Relaxed structures from a DFT study of interstitial H near the interface of pseudomorphic Al0.25Ga0.75N on GaN(0001)

They can include metastable forms and reference structures, such as a clean host or a free molecule. Learned potentials proposed many of the starting structures, and made any amorphous part.

A periodic cell (Al40Ga280HN320, charge +1), relaxed in HSE06:
641
Lattice="12.7344 11.0283 0 -12.7344 11.0283 0 0 0 25.7721" pbc="T T T"
N 0.023 7.374 0.642
N 9.544 12.834 0.642
N 0.004 1.809 0.685
N -4.809 4.605 0.685
N 1.618 4.605 0.685
N 4.784 4.596 0.708
N -6.373 7.355 0.664
N -3.209 7.376 0.685
N 3.187 7.357 0.708
N 6.367 7.351 0.665
N -11.14 10.101 0.708
N -7.964 10.109 0.709
N -4.78 10.115 0.708
N -1.595 10.11 0.709
N 1.598 10.115 0.708
N 4.774 10.109 0.709
N 7.958 10.1 0.708
N 11.139 10.103 0.708
N -9.552 12.866 0.665
N -6.37 12.871 0.71
N -3.185 12.867 0.666
N -0.001 12.87 0.71
N 3.183 12.869 0.665
N 6.366 12.868 0.709
N -4.776 15.623 0.71
N -1.591 15.622 0.71
N 1.586 15.623 0.71
N 4.768 15.624 0.708
N -3.184 18.381 0.71
N -0.002 18.379 0.665
N 3.181 18.381 0.709
N -1.592 4.595 0.801
Ga -3.271 3.621 1.241
Ga -1.588 6.536 1.241
Ga 0.085 3.627 1.257
Ga 3.203 3.668 1.332
Ga -4.792 6.442 1.326
Ga 1.597 6.442 1.327
Ga 4.783 6.437 1.333
Ga -9.55 9.186 1.346
Ga -6.371 9.188 1.332
Ga -3.193 9.211 1.345
Ga 0.007 9.206 1.332
Ga 3.185 9.194 1.345
Ga 6.364 9.18 1.333
Ga 9.549 9.185 1.346
Ga -11.127 11.933 1.332
Ga -7.962 11.949 1.333
Ga 4.766 11.949 1.333
Ga 7.95 11.932 1.332
Ga 11.137 11.937 1.327
Ga -4.773 11.956 1.333
Ga -1.598 11.955 1.333
Ga 1.597 11.956 1.333
Ga -6.362 14.705 1.347
Ga -3.183 14.7 1.334
Ga -0.003 14.706 1.347
Ga 3.176 14.7 1.333
Ga 6.345 14.702 1.345
Ga -4.78 17.463 1.333
Ga -1.588 17.463 1.333
Ga 1.584 17.463 1.333
Ga 4.775 17.465 1.333
Ga 0 20.208 1.333
N -3.222 3.653 3.232
N 0.03 3.658 3.243
Ga -1.598 4.598 3.187
N -1.592 6.477 3.232
N 3.179 3.676 3.291
N -4.775 6.432 3.286
N 1.585 6.432 3.287
N 4.774 6.434 3.291
N -9.552 9.191 3.299
N -6.368 9.188 3.291
N -3.185 9.189 3.298
N -0.001 9.187 3.291
N 3.181 9.19 3.299
N 6.365 9.188 3.291
N 9.55 9.192 3.299
N -7.963 11.949 3.291
N -4.775 11.949 3.291
N -1.595 11.948 3.291
N 1.592 11.949 3.291
N 4.773 11.949 3.291
N 7.961 11.949 3.291
N -11.145 11.95 3.291
N 11.14 11.953 3.287
N -6.369 14.705 3.299
N -3.185 14.702 3.291
N -0.001 14.705 3.3
N 3.182 14.703 3.291
N 6.367 14.706 3.298
N -4.779 17.463 3.291
N -1.591 17.463 3.291
N 1.589 17.463 3.291
N 4.778 17.463 3.291
N -0.002 20.218 3.291
Ga -0.003 1.829 3.931
Ga -4.784 4.602 3.93
Ga 1.598 4.602 3.931
Ga 4.776 4.596 3.93
Ga -6.372 7.354 3.932
Ga -3.194 7.356 3.93
Ga 0.008 7.356 3.934
Ga 3.186 7.353 3.93
Ga 6.367 7.352 3.933
Ga -11.144 10.107 3.93
Ga -7.96 10.11 3.93
Ga -4.78 10.113 3.93
Ga -1.592 10.113 3.93
Ga 1.592 10.113 3.93
Ga 4.775 10.11 3.93
Ga 7.956 10.106 3.93
Ga 11.142 10.106 3.929
Ga -9.55 12.866 3.933
Ga -6.368 12.866 3.93
Ga -3.185 12.868 3.933
Ga -0.001 12.867 3.929
Ga 3.182 12.867 3.933
Ga 6.364 12.864 3.93
Ga 9.551 12.857 3.934
Ga -4.775 15.624 3.93
Ga -1.594 15.624 3.929
Ga 1.59 15.624 3.93
Ga 4.769 15.625 3.93
Ga -3.184 18.378 3.929
Ga -0.001 18.38 3.933
Ga 3.182 18.379 3.929
H -1.574 4.585 5.138
N -0.001 1.844 5.887
N -4.771 4.592 5.886
N 1.586 4.592 5.887
N 4.774 4.596 5.885
N -6.363 7.35 5.887
N -3.179 7.349 5.886
N -0.006 7.349 5.887
N 3.178 7.349 5.886
N 6.365 7.352 5.887
N -11.144 10.109 5.885
N -7.959 10.109 5.886
N -4.778 10.109 5.885
N -1.593 10.108 5.886
N 1.591 10.109 5.885
N 4.774 10.109 5.886
N 7.958 10.109 5.885
N 11.142 10.115 5.886
N -9.553 12.867 5.888
N -6.369 12.866 5.886
N -3.185 12.866 5.887
N -0.001 12.866 5.886
N 3.183 12.867 5.887
N 6.367 12.866 5.886
N 9.55 12.872 5.887
N -4.776 15.624 5.886
N -1.593 15.624 5.886
N 1.591 15.624 5.886
N 4.774 15.624 5.885
N -3.184 18.382 5.886
N -0.001 18.382 5.887
N 3.184 18.38 5.886
N -1.59 4.594 6.143
Ga 3.192 3.676 6.527
Ga -4.776 6.433 6.532
Ga 1.592 6.433 6.533
Ga 4.774 6.434 6.525
Ga -9.551 9.189 6.524
Ga -6.369 9.191 6.525
Ga -3.188 9.198 6.526
Ga 0.002 9.199 6.527
Ga 3.183 9.19 6.525
Ga 6.365 9.189 6.525
Ga 9.55 9.189 6.525
Ga -11.139 11.94 6.527
Ga -7.958 11.946 6.525
Ga -4.777 11.949 6.524
Ga -1.592 11.949 6.525
Ga 1.591 11.949 6.524
Ga 4.773 11.946 6.525
Ga 7.953 11.94 6.527
Ga 11.142 11.947 6.533
Ga -6.366 14.705 6.524
Ga -3.184 14.705 6.524
Ga -0.002 14.705 6.523
Ga 3.18 14.705 6.524
Ga 6.358 14.703 6.527
Ga -4.776 17.461 6.524
Ga -1.593 17.461 6.524
Ga 1.591 17.461 6.524
Ga 4.774 17.462 6.525
Ga -0.002 20.218 6.525
Ga -3.239 3.645 6.591
Ga 0.057 3.643 6.596
Ga -1.593 6.496 6.591
N -3.194 3.671 8.521
N 0.01 3.67 8.527
N 3.183 3.677 8.481
N -4.774 6.432 8.485
N -1.593 6.444 8.521
N 1.589 6.432 8.485
N 4.773 6.433 8.479
N -9.551 9.19 8.481
N -6.368 9.19 8.479
N -3.185 9.189 8.483
N 0 9.19 8.48
N 3.182 9.19 8.481
N 6.366 9.191 8.479
N 9.55 9.191 8.481
N -11.145 11.947 8.481
N -7.96 11.947 8.479
N -4.777 11.947 8.479
N -1.593 11.946 8.479
N 1.591 11.947 8.479
N 4.775 11.948 8.479
N 7.959 11.947 8.481
N 11.142 11.95 8.485
N -6.368 14.705 8.481
N -3.184 14.704 8.478
N -0.001 14.704 8.48
N 3.183 14.705 8.478
N 6.367 14.706 8.483
N -4.776 17.462 8.478
N -1.593 17.462 8.478
N 1.591 17.462 8.478
N 4.775 17.461 8.479
N -0.001 20.22 8.479
Ga 0.002 1.825 9.143
Ga -4.786 4.599 9.141
Ga -1.594 4.596 9.144
Ga 1.604 4.599 9.143
Ga 4.776 4.596 9.12
Ga -6.37 7.353 9.119
Ga -3.193 7.359 9.141
Ga 0.007 7.36 9.139
Ga 3.185 7.352 9.121
Ga 6.367 7.352 9.116
Ga -11.144 10.107 9.12
Ga -7.959 10.11 9.119
Ga -4.779 10.112 9.12
Ga -1.592 10.111 9.121
Ga 1.591 10.112 9.12
Ga 4.776 10.11 9.119
Ga 7.956 10.108 9.12
Ga 11.143 10.107 9.121
Ga -9.551 12.866 9.119
Ga -6.368 12.866 9.118
Ga -3.184 12.867 9.115
Ga -0.001 12.866 9.118
Ga 3.183 12.867 9.116
Ga 6.366 12.865 9.121
Ga 9.547 12.855 9.139
Ga -4.774 15.624 9.117
Ga -1.594 15.624 9.117
Ga 1.591 15.624 9.117
Ga 4.771 15.624 9.12
Ga -3.184 18.379 9.117
Ga -0.001 18.38 9.115
Ga 3.182 18.379 9.118
N -0.001 1.832 11.091
N -4.777 4.598 11.089
N -1.595 4.597 11.091
N 1.597 4.598 11.091
N 4.772 4.596 11.075
N 3.183 7.35 11.076
N -6.368 7.352 11.071
N -3.188 7.351 11.089
N 0.002 7.354 11.085
N 6.366 7.352 11.068
N -11.146 10.11 11.075
N -7.958 10.111 11.074
N -4.779 10.111 11.075
N -1.59 10.11 11.076
N 1.589 10.111 11.075
N 4.777 10.111 11.074
N 7.955 10.111 11.075
N 11.144 10.111 11.076
N -9.552 12.867 11.071
N -6.368 12.864 11.074
N -3.185 12.866 11.068
N -0.001 12.864 11.073
N 3.183 12.867 11.068
N 6.367 12.864 11.076
N 9.55 12.863 11.085
N -4.774 15.625 11.073
N -1.595 15.625 11.072
N 1.593 15.625 11.073
N 4.772 15.625 11.075
N -3.185 18.378 11.073
N -0.001 18.381 11.068
N 3.183 18.377 11.073
Ga -3.187 3.673 11.726
Ga 0.001 3.675 11.714
Ga 3.187 3.673 11.722
Ga -4.782 6.437 11.726
Ga -1.591 6.437 11.726
Ga 1.593 6.437 11.727
Ga 4.777 6.434 11.715
Ga -9.551 9.189 11.703
Ga -6.369 9.189 11.715
Ga -3.185 9.194 11.71
Ga 0 9.192 11.721
Ga 3.183 9.191 11.704
Ga 6.366 9.187 11.714
Ga 9.549 9.189 11.703
Ga -11.138 11.945 11.722
Ga -7.961 11.948 11.714
Ga -4.774 11.95 11.713
Ga -1.595 11.95 11.713
Ga 1.593 11.95 11.713
Ga 4.772 11.948 11.714
Ga 7.957 11.946 11.721
Ga 11.14 11.944 11.727
Ga -6.367 14.705 11.702
Ga -3.184 14.702 11.712
Ga -0.001 14.705 11.7
Ga 3.181 14.702 11.713
Ga 6.362 14.703 11.71
Ga -4.778 17.462 11.713
Ga -1.591 17.462 11.712
Ga 1.589 17.462 11.713
Ga 4.775 17.463 11.715
Ga -0.001 20.215 11.715
N -9.552 9.19 13.649
N -6.368 14.705 13.649
N -0.001 14.705 13.648
N -3.185 3.641 13.683
N 3.184 3.641 13.679
N 0 3.676 13.659
N -4.807 6.451 13.682
N -1.563 6.451 13.683
N 1.562 6.451 13.683
N 4.804 6.451 13.674
N -6.368 9.156 13.674
N -3.185 9.192 13.655
N -0.001 9.157 13.679
N 3.182 9.19 13.651
N 6.366 9.155 13.673
N 9.55 9.19 13.65
N -11.112 11.964 13.679
N -7.99 11.965 13.674
N -4.746 11.965 13.673
N -1.623 11.965 13.673
N 1.621 11.965 13.673
N 4.744 11.965 13.674
N 7.987 11.964 13.679
N 11.111 11.964 13.683
N -3.185 14.67 13.672
N 3.182 14.67 13.673
N 6.365 14.704 13.655
N -4.806 17.479 13.672
N -1.563 17.479 13.672
N 1.561 17.479 13.672
N 4.805 17.479 13.674
N -0.001 20.184 13.674
Ga 0 1.839 14.297
Ga -4.779 4.594 14.297
Ga -1.591 4.594 14.298
Ga 1.591 4.594 14.297
Ga 4.778 4.595 14.292
Al -6.37 7.353 14.28
Ga -3.185 7.356 14.297
Al -0.001 7.354 14.283
Ga 3.184 7.355 14.294
Al 6.367 7.352 14.276
Ga -11.142 10.107 14.292
Ga -7.962 10.109 14.29
Ga -4.776 10.11 14.292
Ga -1.594 10.111 14.294
Ga 1.593 10.11 14.292
Ga 4.773 10.109 14.29
Ga 7.959 10.107 14.292
Ga 11.14 10.106 14.294
Al -9.55 12.866 14.28
Ga -6.368 12.869 14.29
Al -3.185 12.867 14.275
Ga -0.001 12.869 14.289
Al 3.182 12.867 14.276
Ga 6.365 12.867 14.294
Al 9.549 12.865 14.283
Ga -4.777 15.623 14.289
Ga -1.591 15.623 14.289
Ga 1.589 15.623 14.289
Ga 4.774 15.623 14.292
Ga -3.184 18.382 14.289
Al -0.001 18.38 14.275
Ga 3.182 18.382 14.29
N 4.805 4.578 16.248
N -6.369 7.352 16.174
N -0.001 7.353 16.177
N 3.183 7.388 16.25
N 6.366 7.352 16.171
N -11.113 10.091 16.248
N -7.991 10.092 16.246
N -4.746 10.092 16.248
N -1.623 10.093 16.25
N 1.621 10.092 16.248
N 4.744 10.092 16.246
N 7.988 10.091 16.248
N 11.111 10.091 16.25
N -9.552 12.866 16.175
N -6.368 12.902 16.246
N -3.185 12.867 16.17
N -0.001 12.902 16.245
N 3.182 12.867 16.171
N 6.366 12.901 16.25
N 9.55 12.866 16.177
N -4.806 15.606 16.245
N -1.563 15.606 16.245
N 1.56 15.606 16.245
N 4.804 15.606 16.248
N -3.185 18.415 16.245
N -0.001 18.38 16.17
N 3.182 18.415 16.246
N -0.001 1.873 16.253
N -4.807 4.578 16.252
N -1.563 4.578 16.254
N 1.561 4.578 16.253
N -3.185 7.388 16.252
Ga 4.783 6.438 16.849
Al -9.552 9.19 16.845
Ga -6.369 9.183 16.849
Al -3.185 9.191 16.847
Al 3.183 9.191 16.845
Ga 6.366 9.181 16.849
Al 9.549 9.189 16.845
Ga -7.966 11.951 16.849
Ga -4.769 11.953 16.848
Ga -1.6 11.953 16.848
Ga 1.598 11.953 16.848
Ga 4.766 11.951 16.849
Al -6.367 14.704 16.845
Ga -3.184 14.697 16.848
Al -0.001 14.705 16.844
Ga 3.181 14.696 16.848
Al 6.365 14.705 16.847
Ga -4.783 17.465 16.848
Ga -1.586 17.465 16.848
Ga 1.583 17.465 16.848
Ga 4.78 17.466 16.849
Ga -0.001 20.209 16.849
Ga -3.185 3.668 16.854
Al -0.001 3.676 16.85
Ga 3.184 3.668 16.851
Ga -4.784 6.438 16.852
Ga -1.586 6.438 16.854
Ga 1.584 6.438 16.853
Ga -0.001 9.183 16.851
Ga -11.136 11.951 16.851
Ga 7.965 11.951 16.851
Ga 11.134 11.951 16.853
N -0.002 3.677 18.744
N -9.552 9.19 18.737
N -3.185 9.191 18.74
N 3.183 9.191 18.738
N 9.549 9.189 18.737
N -6.367 14.704 18.737
N -0.001 14.705 18.736
N 6.366 14.705 18.74
N -3.184 3.639 18.813
N 3.183 3.639 18.809
N -4.809 6.452 18.811
N -1.561 6.452 18.813
N 1.558 6.452 18.812
N 4.808 6.452 18.806
N -6.369 9.154 18.806
N -0.001 9.153 18.809
N 6.366 9.153 18.806
N -11.111 11.966 18.809
N -7.991 11.966 18.806
N -4.744 11.967 18.806
N -1.625 11.968 18.805
N 1.623 11.967 18.806
N 4.741 11.966 18.806
N 7.99 11.966 18.809
N 11.109 11.966 18.812
N -3.184 14.668 18.805
N 3.182 14.667 18.805
N -4.809 17.48 18.805
N -1.56 17.48 18.805
N 1.558 17.48 18.805
N 4.806 17.48 18.806
N -0.001 20.18 18.806
Ga 0 1.846 19.411
Ga -4.784 4.591 19.41
Ga -1.586 4.592 19.413
Ga 1.585 4.591 19.411
Ga 4.783 4.592 19.407
Al -6.371 7.354 19.406
Ga -3.184 7.361 19.41
Al -0.002 7.353 19.41
Ga 3.185 7.361 19.407
Al 6.367 7.352 19.407
Ga -11.137 10.103 19.407
Ga -7.967 10.106 19.408
Ga -4.771 10.107 19.407
Ga -1.6 10.108 19.407
Ga 1.598 10.107 19.407
Ga 4.768 10.106 19.408
Ga 7.964 10.104 19.407
Ga 11.135 10.102 19.407
Al -9.55 12.866 19.406
Ga -6.368 12.875 19.408
Al -3.185 12.868 19.407
Ga -0.001 12.875 19.408
Al 3.182 12.867 19.407
Ga 6.364 12.873 19.407
Al 9.549 12.866 19.41
Ga -4.782 15.62 19.408
Ga -1.586 15.62 19.408
Ga 1.583 15.62 19.408
Ga 4.779 15.62 19.407
Ga -3.184 18.387 19.408
Al -0.001 18.379 19.407
Ga 3.181 18.388 19.408
N -6.372 7.354 21.296
N -0.003 7.353 21.304
N 6.367 7.352 21.297
N -9.55 12.865 21.296
N -3.185 12.868 21.297
N 3.182 12.867 21.297
N 9.548 12.868 21.304
N -0.001 18.379 21.297
N 0 1.877 21.374
N -4.808 4.575 21.373
N -1.561 4.577 21.378
N 1.558 4.575 21.374
N 4.809 4.577 21.366
N -3.183 7.391 21.373
N 3.185 7.391 21.366
N -11.111 10.088 21.366
N -7.993 10.091 21.367
N -4.746 10.093 21.366
N -1.625 10.094 21.365
N 1.625 10.093 21.366
N 4.743 10.091 21.367
N 7.99 10.089 21.366
N 11.109 10.087 21.366
N -6.368 12.904 21.367
N -0.001 12.905 21.367
N 6.364 12.902 21.365
N -4.808 15.605 21.367
N -1.561 15.605 21.367
N 1.558 15.605 21.367
N 4.804 15.606 21.366
N -3.185 18.416 21.367
N 3.181 18.417 21.367
Ga -3.185 3.668 21.972
Al -0.001 3.676 21.975
Ga 3.188 3.665 21.962
Ga -4.789 6.441 21.959
Ga -1.586 6.438 21.972
Ga 1.588 6.441 21.96
Ga 4.784 6.438 21.967
Al -9.551 9.189 21.969
Ga -6.369 9.184 21.967
Al -3.185 9.197 21.964
Ga -0.001 9.189 21.962
Al 3.183 9.192 21.968
Ga 6.365 9.18 21.967
Al 9.549 9.187 21.968
Ga -11.131 11.948 21.962
Ga 7.96 11.948 21.962
Ga 11.134 11.945 21.96
Ga -7.965 11.951 21.968
Ga -4.769 11.954 21.968
Ga -1.6 11.955 21.968
Ga 1.598 11.954 21.968
Ga 4.765 11.951 21.968
Al -6.366 14.705 21.969
Ga -3.184 14.697 21.968
Al -0.002 14.705 21.97
Ga 3.18 14.696 21.967
Al 6.36 14.702 21.964
Ga -4.783 17.465 21.968
Ga -1.586 17.465 21.968
Ga 1.582 17.465 21.968
Ga 4.779 17.466 21.967
Ga -0.001 20.207 21.967
N -3.184 3.638 23.948
N 3.189 3.634 23.921
N -0.004 3.678 23.884
N -4.818 6.458 23.917
N -1.559 6.452 23.948
N 1.563 6.457 23.918
N 4.81 6.453 23.926
N 6.364 9.149 23.926
N -9.55 9.189 23.864
N -6.369 9.153 23.926
N -3.186 9.2 23.858
N -0.001 9.159 23.92
N 3.183 9.192 23.864
N 9.548 9.188 23.864
N -11.103 11.962 23.921
N -7.992 11.967 23.927
N -4.742 11.97 23.926
N -1.627 11.97 23.927
N 1.625 11.97 23.926
N 4.738 11.967 23.927
N 7.986 11.962 23.92
N 11.107 11.959 23.918
N -6.366 14.705 23.863
N -3.184 14.666 23.927
N -0.002 14.705 23.864
N 3.18 14.665 23.926
N 6.358 14.701 23.858
N -4.811 17.481 23.927
N -1.559 17.481 23.927
N 1.556 17.481 23.927
N 4.807 17.481 23.926
N 0 20.177 23.926
Ga 0.002 1.823 24.503
Ga -4.801 4.601 24.503
Ga -1.589 4.593 24.534
Ga 1.606 4.6 24.503
Ga 4.785 4.593 24.524
Al -6.376 7.357 24.533
Ga -3.201 7.371 24.503
Al 0.013 7.365 24.515
Ga 3.189 7.362 24.524
Al 6.368 7.351 24.536
Ga -11.137 10.101 24.524
Ga -7.965 10.108 24.526
Ga -4.776 10.113 24.524
Ga -1.597 10.113 24.524
Ga 1.598 10.113 24.524
Ga 4.771 10.107 24.526
Ga 7.96 10.101 24.524
Ga 11.137 10.098 24.524
Al 9.546 12.848 24.515
Al -9.548 12.864 24.533
Ga -6.367 12.873 24.527
Al -3.185 12.869 24.537
Ga -0.001 12.874 24.527
Al 3.181 12.868 24.536
Ga 6.362 12.869 24.524
Ga -4.779 15.621 24.527
Ga -1.589 15.621 24.528
Ga 1.584 15.621 24.527
Ga 4.772 15.622 24.524
Ga -3.185 18.383 24.527
Al -0.001 18.378 24.537
Ga 3.18 18.384 24.527
